Relaxed structures from a DFT study of AsH3 adsorbed on W(110), with half a layer of O in threefold hollows (2×1)

They can include metastable forms and reference structures, such as a clean host or a free molecule. Learned potentials proposed many of the starting structures, and made any amorphous part.

A slab (AsH3O8W64), relaxed in r2SCAN+rVV10 with the first 32 atoms held:
76
Lattice="10.9511 0 0 -3.6504 10.3248 0 0 0 25" pbc="T T F"
W 0.913 1.291 5
W 3.65 1.291 5
W 6.388 1.291 5
W 9.126 1.291 5
W 0 3.872 5
W 2.738 3.872 5
W 5.476 3.872 5
W 8.213 3.872 5
W -0.913 6.453 5
W 1.825 6.453 5
W 4.563 6.453 5
W 7.301 6.453 5
W -1.825 9.034 5
W 0.913 9.034 5
W 3.65 9.034 5
W 6.388 9.034 5
W 0 0 7.235
W 2.738 0 7.235
W 5.476 0 7.235
W 8.213 0 7.235
W -0.913 2.581 7.235
W 1.825 2.581 7.235
W 4.563 2.581 7.235
W 7.301 2.581 7.235
W -1.825 5.162 7.235
W 0.913 5.162 7.235
W 3.65 5.162 7.235
W 6.388 5.162 7.235
W -2.738 7.744 7.235
W 0 7.744 7.235
W 2.738 7.744 7.235
W 5.476 7.744 7.235
W 0.898 1.301 9.503
W 3.63 1.304 9.461
W 6.378 1.299 9.495
W 9.108 1.301 9.461
W -0.02 3.891 9.511
W 2.717 3.881 9.458
W 5.465 3.878 9.493
W 8.2 3.884 9.469
W -0.912 6.469 9.493
W 1.808 6.465 9.457
W 4.556 6.462 9.494
W 7.296 6.459 9.469
W -1.834 9.047 9.498
W 3.641 9.043 9.497
W 6.37 9.045 9.458
W 0.897 9.057 9.452
W 5.375 0.083 11.66
W 10.85 0.081 11.668
W 7.304 2.544 11.704
W 1.834 2.553 11.718
W 4.453 2.662 11.66
W 9.936 2.661 11.675
W 0.923 5.136 11.71
W 6.365 5.131 11.695
W 3.537 5.247 11.658
W 0.014 7.715 11.696
W 5.492 7.717 11.715
W 2.647 7.828 11.654
W 8.12 7.83 11.652
W -0.901 10.299 11.718
W 4.58 10.296 11.716
W 8.984 5.205 11.767
O 1.325 0.9 12.863
O 6.806 0.894 12.856
O 0.432 3.477 12.875
O 5.904 3.473 12.86
O -0.35 6.131 12.902
O 4.988 6.062 12.861
O -1.399 8.646 12.855
O 4.071 8.646 12.857
As 8.521 4.979 14.339
H 7.38 4.213 14.945
H -1.279 4.393 15.114
H 8.388 6.267 15.111

A slab (AsH3O8W64), relaxed in r2SCAN+rVV10 with the first 32 atoms held:
76
Lattice="10.9511 0 0 -3.6504 10.3248 0 0 0 25" pbc="T T F"
W 0.913 1.291 5
W 3.65 1.291 5
W 6.388 1.291 5
W 9.126 1.291 5
W 0 3.872 5
W 2.738 3.872 5
W 5.476 3.872 5
W 8.213 3.872 5
W -0.913 6.453 5
W 1.825 6.453 5
W 4.563 6.453 5
W 7.301 6.453 5
W -1.825 9.034 5
W 0.913 9.034 5
W 3.65 9.034 5
W 6.388 9.034 5
W 0 0 7.235
W 2.738 0 7.235
W 5.476 0 7.235
W 8.213 0 7.235
W -0.913 2.581 7.235
W 1.825 2.581 7.235
W 4.563 2.581 7.235
W 7.301 2.581 7.235
W -1.825 5.162 7.235
W 0.913 5.162 7.235
W 3.65 5.162 7.235
W 6.388 5.162 7.235
W -2.738 7.744 7.235
W 0 7.744 7.235
W 2.738 7.744 7.235
W 5.476 7.744 7.235
W 0.902 1.299 9.495
W 3.633 1.301 9.461
W 6.373 1.301 9.503
W 9.106 1.304 9.461
W -0.011 3.878 9.493
W 2.725 3.884 9.469
W 5.455 3.891 9.511
W 8.193 3.881 9.457
W -0.92 6.462 9.494
W 1.82 6.46 9.469
W 4.563 6.469 9.493
W 7.284 6.465 9.457
W -1.835 9.043 9.497
W 0.895 9.045 9.458
W 3.642 9.047 9.498
W 6.373 9.057 9.452
W 5.374 0.081 11.668
W 10.851 0.083 11.66
W 1.828 2.545 11.705
W 7.31 2.553 11.718
W 4.461 2.661 11.675
W 9.929 2.662 11.66
W 0.889 5.131 11.695
W 6.399 5.136 11.71
W 9.013 5.247 11.658
W 0.017 7.717 11.715
W 5.489 7.715 11.696
W 2.644 7.83 11.653
W 8.123 7.828 11.654
W -0.896 10.296 11.716
W 4.574 10.299 11.718
W 3.509 5.205 11.766
O 1.33 0.894 12.856
O 6.801 0.9 12.863
O 0.428 3.473 12.86
O 5.908 3.477 12.875
O -0.489 6.062 12.861
O 5.126 6.132 12.902
O -1.405 8.646 12.857
O 4.077 8.646 12.855
As 3.051 4.98 14.341
H 1.908 4.222 14.953
H 4.202 4.386 15.112
H 2.931 6.268 15.114

A slab (AsH3O8W64), relaxed in r2SCAN+rVV10 with the first 32 atoms held:
76
Lattice="10.9511 0 0 -3.6504 10.3248 0 0 0 25" pbc="T T F"
W 0.913 1.291 5
W 3.65 1.291 5
W 6.388 1.291 5
W 9.126 1.291 5
W 0 3.872 5
W 2.738 3.872 5
W 5.476 3.872 5
W 8.213 3.872 5
W -0.913 6.453 5
W 1.825 6.453 5
W 4.563 6.453 5
W 7.301 6.453 5
W -1.825 9.034 5
W 0.913 9.034 5
W 3.65 9.034 5
W 6.388 9.034 5
W 0 0 7.235
W 2.738 0 7.235
W 5.476 0 7.235
W 8.213 0 7.235
W -0.913 2.581 7.235
W 1.825 2.581 7.235
W 4.563 2.581 7.235
W 7.301 2.581 7.235
W -1.825 5.162 7.235
W 0.913 5.162 7.235
W 3.65 5.162 7.235
W 6.388 5.162 7.235
W -2.738 7.744 7.235
W 0 7.744 7.235
W 2.738 7.744 7.235
W 5.476 7.744 7.235
W 0.901 1.301 9.499
W 3.628 1.295 9.454
W 6.38 1.3 9.496
W 9.109 1.304 9.462
W -0.013 3.886 9.505
W 2.72 3.879 9.454
W 5.461 3.877 9.492
W 8.189 3.887 9.474
W -0.918 6.464 9.498
W 1.811 6.463 9.46
W 4.564 6.454 9.502
W 7.279 6.462 9.473
W -1.833 9.045 9.492
W 0.896 9.047 9.458
W 3.642 9.042 9.497
W 6.37 9.046 9.455
W 4.464 2.664 11.643
W 8.118 7.858 11.644
W 5.38 0.082 11.662
W 10.857 0.085 11.667
W 7.309 2.547 11.718
W 1.841 2.554 11.713
W 9.948 2.663 11.675
W 0.946 5.138 11.716
W 3.57 5.248 11.661
W 9.056 5.246 11.666
W 0.023 7.718 11.713
W 5.49 7.723 11.715
W 2.646 7.828 11.658
W -0.898 10.299 11.714
W 4.582 10.3 11.712
W 6.447 5.161 11.82
O 1.339 0.907 12.862
O 6.817 0.894 12.857
O 5.858 3.394 12.882
O 0.432 3.49 12.865
O -0.454 6.07 12.869
O 4.938 6.096 12.886
O -1.384 8.643 12.862
O 4.08 8.657 12.857
As 7.451 5.357 14.318
H 8.863 5.562 14.791
H 6.792 6.482 15.069
H 7.067 4.181 15.179

A slab (AsH3O8W64), relaxed in r2SCAN+rVV10 with the first 32 atoms held:
76
Lattice="10.9511 0 0 -3.6504 10.3248 0 0 0 25" pbc="T T F"
W 0.913 1.291 5
W 3.65 1.291 5
W 6.388 1.291 5
W 9.126 1.291 5
W 0 3.872 5
W 2.738 3.872 5
W 5.476 3.872 5
W 8.213 3.872 5
W -0.913 6.453 5
W 1.825 6.453 5
W 4.563 6.453 5
W 7.301 6.453 5
W -1.825 9.034 5
W 0.913 9.034 5
W 3.65 9.034 5
W 6.388 9.034 5
W 0 0 7.235
W 2.738 0 7.235
W 5.476 0 7.235
W 8.213 0 7.235
W -0.913 2.581 7.235
W 1.825 2.581 7.235
W 4.563 2.581 7.235
W 7.301 2.581 7.235
W -1.825 5.162 7.235
W 0.913 5.162 7.235
W 3.65 5.162 7.235
W 6.388 5.162 7.235
W -2.738 7.744 7.235
W 0 7.744 7.235
W 2.738 7.744 7.235
W 5.476 7.744 7.235
W 0.901 1.301 9.501
W 3.632 1.304 9.461
W 6.379 1.3 9.497
W 9.108 1.301 9.46
W -0.014 3.885 9.504
W 2.719 3.881 9.459
W 5.466 3.881 9.498
W 8.198 3.885 9.466
W -0.921 6.463 9.502
W 1.807 6.464 9.459
W 4.555 6.462 9.496
W 7.287 6.463 9.464
W -1.834 9.045 9.499
W 3.641 9.043 9.498
W 6.37 9.046 9.459
W 0.895 9.05 9.457
W 5.377 0.083 11.661
W 10.852 0.084 11.667
W 1.837 2.555 11.719
W 7.311 2.551 11.708
W 4.459 2.661 11.664
W 9.939 2.66 11.665
W 0.93 5.136 11.711
W 6.387 5.137 11.707
W 3.544 5.246 11.661
W 9.013 5.233 11.703
W 0.017 7.719 11.709
W 5.492 7.719 11.715
W 2.643 7.828 11.659
W 8.115 7.832 11.655
W -0.898 10.302 11.717
W 4.579 10.298 11.715
O 1.331 0.905 12.862
O 6.811 0.904 12.854
O 0.42 3.486 12.862
O 5.905 3.485 12.856
O -0.437 6.092 12.864
O 4.983 6.068 12.857
O 4.072 8.649 12.857
O -1.397 8.651 12.856
H 8.503 4.66 13.805
H 8.389 6.755 14.59
H 6.772 5.346 14.975
As 8.276 5.362 15.181

A slab (AsH3O8W64), relaxed in r2SCAN+rVV10 with the first 32 atoms held:
76
Lattice="10.9511 0 0 -3.6504 10.3248 0 0 0 25" pbc="T T F"
W 0.913 1.291 5
W 3.65 1.291 5
W 6.388 1.291 5
W 9.126 1.291 5
W 0 3.872 5
W 2.738 3.872 5
W 5.476 3.872 5
W 8.213 3.872 5
W -0.913 6.453 5
W 1.825 6.453 5
W 4.563 6.453 5
W 7.301 6.453 5
W -1.825 9.034 5
W 0.913 9.034 5
W 3.65 9.034 5
W 6.388 9.034 5
W 0 0 7.235
W 2.738 0 7.235
W 5.476 0 7.235
W 8.213 0 7.235
W -0.913 2.581 7.235
W 1.825 2.581 7.235
W 4.563 2.581 7.235
W 7.301 2.581 7.235
W -1.825 5.162 7.235
W 0.913 5.162 7.235
W 3.65 5.162 7.235
W 6.388 5.162 7.235
W -2.738 7.744 7.235
W 0 7.744 7.235
W 2.738 7.744 7.235
W 5.476 7.744 7.235
W 3.631 1.295 9.437
W 2.722 3.882 9.446
W 1.81 6.476 9.447
W 0.893 9.05 9.448
W 0.892 1.303 9.511
W 6.373 1.293 9.483
W 9.104 1.303 9.48
W -0.013 3.899 9.506
W 5.477 3.877 9.49
W 8.211 3.878 9.491
W -0.913 6.469 9.502
W 4.551 6.466 9.488
W 7.297 6.458 9.474
W -1.837 9.044 9.501
W 3.642 9.047 9.497
W 6.372 9.048 9.464
W 5.372 0.096 11.639
W 4.456 2.662 11.633
W 3.546 5.265 11.636
W 10.863 0.084 11.695
W 1.858 2.548 11.695
W 9.949 2.608 11.728
W 0.927 5.137 11.691
W 6.348 5.143 11.704
W 0.01 7.706 11.697
W 5.475 7.736 11.708
W 2.639 7.829 11.66
W 8.104 7.826 11.672
W -0.9 10.284 11.705
W 4.56 10.308 11.719
W 7.282 2.576 11.766
W 9.001 5.212 11.781
O 6.784 0.848 12.878
O 1.36 0.892 12.867
O 0.59 3.524 12.875
O 5.784 3.495 12.863
O -0.371 6.106 12.892
O 4.971 6.09 12.855
H 7.904 6.209 12.883
O -1.38 8.65 12.858
O 4.057 8.652 12.852
H 9.675 2.164 13.6
H 7.578 2.846 13.857
As 8.916 3.626 13.948

A slab (AsH3O8W64), relaxed in rev-vdW-DF2 with the first 32 atoms held:
76
Lattice="10.9873 0 0 -3.6624 10.3589 0 0 0 25.0825" pbc="T T F"
W 0.916 1.295 5.017
W 3.662 1.295 5.017
W 6.409 1.295 5.017
W 9.156 1.295 5.017
W 0 3.885 5.017
W 2.747 3.885 5.017
W 5.494 3.885 5.017
W 8.24 3.885 5.017
W -0.916 6.474 5.017
W 1.831 6.474 5.017
W 4.578 6.474 5.017
W 7.325 6.474 5.017
W -1.831 9.064 5.017
W 0.916 9.064 5.017
W 3.662 9.064 5.017
W 6.409 9.064 5.017
W 0 0 7.259
W 2.747 0 7.259
W 5.494 0 7.259
W 8.24 0 7.259
W -0.916 2.59 7.259
W 1.831 2.59 7.259
W 4.578 2.59 7.259
W 7.325 2.59 7.259
W -1.831 5.179 7.259
W 0.916 5.179 7.259
W 3.662 5.179 7.259
W 6.409 5.179 7.259
W -2.747 7.77 7.259
W 0 7.77 7.259
W 2.747 7.77 7.259
W 5.494 7.77 7.259
W 0.905 1.304 9.526
W 3.644 1.307 9.487
W 6.4 1.308 9.527
W 9.139 1.319 9.48
W -0.011 3.893 9.524
W 2.728 3.896 9.49
W 5.478 3.895 9.532
W 8.219 3.9 9.489
W -0.927 6.481 9.522
W 1.817 6.488 9.497
W 4.558 6.493 9.538
W 7.303 6.485 9.486
W -1.839 9.072 9.524
W 0.91 9.072 9.498
W 3.661 9.079 9.523
W 6.391 9.078 9.486
W 5.396 0.091 11.69
W 10.891 0.093 11.69
W 1.843 2.565 11.748
W 7.33 2.569 11.749
W 4.472 2.678 11.706
W 9.966 2.68 11.697
W 0.914 5.148 11.738
W 6.413 5.157 11.75
W 3.555 5.264 11.71
W 9.042 5.268 11.697
W -0.029 7.741 11.727
W 5.497 7.747 11.742
W 8.121 7.861 11.697
W -0.903 10.336 11.747
W 4.587 10.336 11.728
W 2.6 7.815 11.803
O 1.341 0.909 12.901
O 6.839 0.91 12.899
O 0.422 3.492 12.9
O 5.911 3.497 12.907
O -0.487 6.079 12.905
O 5.014 6.084 12.919
O -1.406 8.675 12.905
O 4.222 8.748 12.942
As 2.157 7.554 14.4
H 1.037 6.734 15.014
H 3.342 6.999 15.177
H 1.973 8.84 15.196

A slab (AsH3O8W64), relaxed in vdW-DF2 with the first 32 atoms held:
76
Lattice="11.2424 0 0 -3.7475 10.5994 0 0 0 25.665" pbc="T T F"
W 0.937 1.325 5.133
W 3.747 1.325 5.133
W 6.558 1.325 5.133
W 9.369 1.325 5.133
W 0 3.975 5.133
W 2.811 3.975 5.133
W 5.622 3.975 5.133
W 8.431 3.975 5.133
W -0.937 6.625 5.133
W 1.873 6.625 5.133
W 4.684 6.625 5.133
W 7.495 6.625 5.133
W -1.874 9.274 5.133
W 0.937 9.274 5.133
W 3.747 9.274 5.133
W 6.558 9.274 5.133
W 0 0 7.428
W 2.811 0 7.428
W 5.622 0 7.428
W 8.431 0 7.428
W -0.937 2.65 7.428
W 1.873 2.65 7.428
W 4.684 2.65 7.428
W 7.495 2.65 7.428
W -1.874 5.299 7.428
W 0.937 5.299 7.428
W 3.747 5.299 7.428
W 6.558 5.299 7.428
W -2.811 7.95 7.428
W 0 7.95 7.428
W 2.811 7.95 7.428
W 5.622 7.95 7.428
W 3.729 1.337 9.709
W 9.351 1.35 9.701
W -0.008 3.985 9.749
W 2.791 3.985 9.71
W 8.41 3.991 9.711
W -0.946 6.632 9.747
W 1.86 6.641 9.722
W 7.473 6.635 9.708
W -1.88 9.284 9.748
W 0.932 9.283 9.719
W 6.54 9.29 9.707
W 0.929 1.335 9.751
W 6.552 1.338 9.752
W 5.608 3.985 9.757
W 4.667 6.644 9.763
W 3.745 9.287 9.756
W 5.512 0.091 11.964
W 11.136 0.096 11.963
W 1.904 2.615 12.025
W 7.519 2.62 12.027
W 4.567 2.737 11.979
W 10.187 2.742 11.97
W 0.951 5.256 12.014
W 6.579 5.267 12.028
W 3.626 5.382 11.978
W 9.242 5.388 11.972
W -0.013 7.909 12.001
W 5.645 7.918 12.017
W 8.3 8.041 11.969
W -0.905 10.567 12.023
W 4.715 10.571 12.007
W 2.645 7.992 12.085
O 1.377 0.918 13.18
O 7 0.92 13.179
O 0.434 3.56 13.179
O 6.05 3.566 13.187
O -0.494 6.21 13.184
O 5.128 6.214 13.195
O -1.434 8.864 13.182
O 4.324 8.944 13.215
As 2.263 7.739 14.856
H 1.147 6.949 15.532
H 3.448 7.169 15.629
H 2.121 9.035 15.649

A slab (AsH3O8W64), relaxed in RPBE with the first 32 atoms held:
76
Lattice="11.0749 0 0 -3.6916 10.4415 0 0 0 25.2825" pbc="T T F"
W 0.923 1.306 5.056
W 3.691 1.306 5.056
W 6.46 1.306 5.056
W 9.229 1.306 5.056
W 0 3.916 5.056
W 2.769 3.916 5.056
W 5.538 3.916 5.056
W 8.306 3.916 5.056
W -0.923 6.526 5.056
W 1.846 6.526 5.056
W 4.615 6.526 5.056
W 7.383 6.526 5.056
W -1.846 9.136 5.056
W 0.923 9.136 5.056
W 3.691 9.136 5.056
W 6.46 9.136 5.056
W 0 0 7.317
W 2.769 0 7.317
W 5.538 0 7.317
W 8.306 0 7.317
W -0.923 2.61 7.317
W 1.846 2.61 7.317
W 4.615 2.61 7.317
W 7.384 2.61 7.317
W -1.846 5.22 7.317
W 0.923 5.22 7.317
W 3.691 5.22 7.317
W 6.46 5.22 7.317
W -2.769 7.831 7.317
W 0 7.831 7.317
W 2.769 7.831 7.317
W 5.538 7.831 7.317
W 0.913 1.315 9.602
W 3.674 1.316 9.565
W 6.452 1.318 9.604
W 9.212 1.329 9.557
W -0.01 3.925 9.6
W 2.75 3.927 9.568
W 5.522 3.926 9.608
W 8.285 3.93 9.565
W -0.934 6.533 9.598
W 1.832 6.541 9.579
W 4.594 6.545 9.616
W 7.362 6.536 9.562
W -1.854 9.145 9.6
W 0.918 9.143 9.578
W 3.689 9.149 9.607
W 6.442 9.151 9.562
W 5.444 0.09 11.78
W 10.983 0.094 11.778
W 1.859 2.583 11.841
W 7.39 2.586 11.841
W 4.511 2.698 11.793
W 10.049 2.702 11.784
W 0.921 5.185 11.833
W 6.466 5.193 11.841
W 3.587 5.309 11.8
W 9.117 5.308 11.783
W -0.028 7.798 11.823
W 5.546 7.807 11.834
W 8.19 7.923 11.781
W -0.909 10.416 11.839
W 4.627 10.417 11.822
W 2.621 7.876 11.913
O 1.359 0.908 13.005
O 6.902 0.913 13.004
O 0.431 3.51 13.005
O 5.964 3.515 13.011
O -0.49 6.116 13.008
O 5.067 6.123 13.021
O -1.412 8.737 13.008
O 4.284 8.819 13.052
As 2.175 7.648 14.565
H 1.051 6.846 15.197
H 3.339 7.091 15.375
H 1.995 8.937 15.358

A slab (AsH3O8W64), relaxed in rev-vdW-DF2 with the first 32 atoms held:
76
Lattice="10.9873 0 0 -3.6624 10.3589 0 0 0 25.0825" pbc="T T F"
W 0.916 1.295 5.017
W 3.662 1.295 5.017
W 6.409 1.295 5.017
W 9.156 1.295 5.017
W 0 3.885 5.017
W 2.747 3.885 5.017
W 5.494 3.885 5.017
W 8.24 3.885 5.017
W -0.916 6.474 5.017
W 1.831 6.474 5.017
W 4.578 6.474 5.017
W 7.325 6.474 5.017
W -1.831 9.064 5.017
W 0.916 9.064 5.017
W 3.662 9.064 5.017
W 6.409 9.064 5.017
W 0 0 7.259
W 2.747 0 7.259
W 5.494 0 7.259
W 8.24 0 7.259
W -0.916 2.59 7.259
W 1.831 2.59 7.259
W 4.578 2.59 7.259
W 7.325 2.59 7.259
W -1.831 5.179 7.259
W 0.916 5.179 7.259
W 3.662 5.179 7.259
W 6.409 5.179 7.259
W -2.747 7.77 7.259
W 0 7.77 7.259
W 2.747 7.77 7.259
W 5.494 7.77 7.259
W 0.892 1.308 9.541
W 3.641 1.301 9.466
W 6.394 1.298 9.513
W 9.132 1.308 9.508
W -0.015 3.912 9.535
W 2.729 3.896 9.475
W 5.495 3.889 9.519
W 8.238 3.892 9.52
W -0.917 6.49 9.53
W 1.815 6.499 9.476
W 4.566 6.487 9.518
W 7.32 6.482 9.502
W -1.845 9.075 9.53
W 0.894 9.082 9.476
W 3.653 9.076 9.527
W 6.392 9.08 9.493
W 5.384 0.102 11.676
W 10.893 0.089 11.733
W 1.858 2.561 11.728
W 4.464 2.679 11.671
W 0.923 5.159 11.722
W 6.364 5.164 11.737
W 3.551 5.291 11.674
W 0.002 7.735 11.728
W 5.487 7.765 11.742
W 2.64 7.863 11.695
W 8.125 7.857 11.709
W -0.91 10.322 11.736
W 7.3 2.589 11.803
W 9.98 2.616 11.762
W 9.029 5.232 11.816
W 4.569 10.347 11.753
O 1.368 0.899 12.911
O 6.803 0.856 12.923
O 0.592 3.543 12.919
O 5.801 3.512 12.909
O -0.373 6.13 12.937
O 4.987 6.113 12.901
H 7.923 6.226 12.923
O -1.383 8.682 12.903
O 4.071 8.684 12.897
H 9.715 2.152 13.627
H 7.601 2.854 13.887
As 8.957 3.645 14.002

A slab (AsH3O8W64), relaxed in vdW-DF2 with the first 32 atoms held:
76
Lattice="11.2424 0 0 -3.7475 10.5994 0 0 0 25.665" pbc="T T F"
W 0.937 1.325 5.133
W 3.747 1.325 5.133
W 6.558 1.325 5.133
W 9.369 1.325 5.133
W 0 3.975 5.133
W 2.811 3.975 5.133
W 5.622 3.975 5.133
W 8.431 3.975 5.133
W -0.937 6.625 5.133
W 1.873 6.625 5.133
W 4.684 6.625 5.133
W 7.495 6.625 5.133
W -1.874 9.274 5.133
W 0.937 9.274 5.133
W 3.747 9.274 5.133
W 6.558 9.274 5.133
W 0 0 7.428
W 2.811 0 7.428
W 5.622 0 7.428
W 8.431 0 7.428
W -0.937 2.65 7.428
W 1.873 2.65 7.428
W 4.684 2.65 7.428
W 7.495 2.65 7.428
W -1.874 5.299 7.428
W 0.937 5.299 7.428
W 3.747 5.299 7.428
W 6.558 5.299 7.428
W -2.811 7.95 7.428
W 0 7.95 7.428
W 2.811 7.95 7.428
W 5.622 7.95 7.428
W 3.728 1.337 9.69
W 6.551 1.331 9.744
W 9.355 1.336 9.729
W 2.791 3.986 9.696
W 5.622 3.983 9.739
W 8.433 3.984 9.735
W 1.856 6.648 9.694
W 4.674 6.638 9.738
W 7.494 6.633 9.724
W 0.917 9.299 9.697
W 3.741 9.287 9.749
W 6.543 9.287 9.713
W 0.914 1.341 9.767
W -0.023 3.996 9.773
W -0.936 6.642 9.763
W -1.881 9.29 9.755
W 4.551 2.733 11.948
W 3.619 5.403 11.945
W 5.499 0.096 11.956
W 11.133 0.076 11.998
W 1.912 2.613 12.005
W 7.484 2.621 12.027
W 0.971 5.277 11.999
W 6.52 5.252 11.986
W 0.024 7.916 12.006
W 5.637 7.926 12.018
W 2.696 8.045 11.962
W 8.302 8.023 11.995
W -0.918 10.558 12.016
W 4.705 10.568 12.029
W 10.176 2.691 12.057
W 9.219 5.35 12.113
O 1.37 0.913 13.186
O 6.975 0.891 13.182
O 0.596 3.616 13.191
O 5.986 3.558 13.168
O 5.116 6.224 13.169
O -0.342 6.277 13.215
O -1.4 8.893 13.184
O 4.169 8.867 13.174
H 8.331 6.509 13.273
H 9.898 2.419 14.157
As 9.258 3.846 14.549
H 7.866 3.173 14.612

A slab (AsH3O8W64), relaxed in RPBE with the first 32 atoms held:
76
Lattice="11.0749 0 0 -3.6916 10.4415 0 0 0 25.2825" pbc="T T F"
W 0.923 1.306 5.056
W 3.691 1.306 5.056
W 6.46 1.306 5.056
W 9.229 1.306 5.056
W 0 3.916 5.056
W 2.769 3.916 5.056
W 5.538 3.916 5.056
W 8.306 3.916 5.056
W -0.923 6.526 5.056
W 1.846 6.526 5.056
W 4.615 6.526 5.056
W 7.383 6.526 5.056
W -1.846 9.136 5.056
W 0.923 9.136 5.056
W 3.691 9.136 5.056
W 6.46 9.136 5.056
W 0 0 7.317
W 2.769 0 7.317
W 5.538 0 7.317
W 8.306 0 7.317
W -0.923 2.61 7.317
W 1.846 2.61 7.317
W 4.615 2.61 7.317
W 7.384 2.61 7.317
W -1.846 5.22 7.317
W 0.923 5.22 7.317
W 3.691 5.22 7.317
W 6.46 5.22 7.317
W -2.769 7.831 7.317
W 0 7.831 7.317
W 2.769 7.831 7.317
W 5.538 7.831 7.317
W 3.67 1.311 9.542
W 0.899 1.318 9.618
W 6.446 1.309 9.59
W 9.206 1.318 9.588
W -0.015 3.943 9.613
W 2.751 3.927 9.551
W 5.54 3.921 9.596
W 8.304 3.922 9.599
W -0.923 6.542 9.607
W 4.603 6.54 9.594
W 7.38 6.532 9.581
W 1.829 6.551 9.552
W -1.859 9.146 9.607
W 3.683 9.149 9.603
W 0.902 9.155 9.553
W 6.444 9.151 9.571
W 5.431 0.103 11.763
W 10.984 0.09 11.823
W 1.875 2.579 11.82
W 4.503 2.699 11.758
W 0.934 5.198 11.815
W 6.415 5.199 11.831
W 3.584 5.333 11.759
W 0.006 7.795 11.821
W 5.534 7.822 11.834
W 2.666 7.924 11.782
W 8.195 7.917 11.8
W -0.915 10.401 11.829
W 4.607 10.423 11.846
W 7.36 2.605 11.901
W 10.06 2.638 11.859
W 9.104 5.271 11.913
O 6.86 0.849 13.028
O 1.384 0.896 13.015
O 5.845 3.526 13.013
O 0.618 3.57 13.027
O -0.357 6.18 13.043
O 5.034 6.151 13.003
H 8.014 6.285 13.017
O -1.385 8.748 13.007
O 4.111 8.743 13.001
H 9.791 2.193 13.736
H 7.674 2.882 14.01
As 9.026 3.679 14.117
